Relaxed crystal structures

CdIn2SiAs4 (I-4), relaxed in r2SCAN:
{"group": "I-4", "cell": {"a": 5.934, "c": 11.895}, "sites": [["In", "2a", 0, 0, 0], ["Si", "2b", 0, 0, 0.5], ["Cd", "2c", 0, 0.5, 0.25], ["In", "2d", 0, 0.5, 0.75], ["As", "8g", 0.2275, 0.2286, 0.382]]}
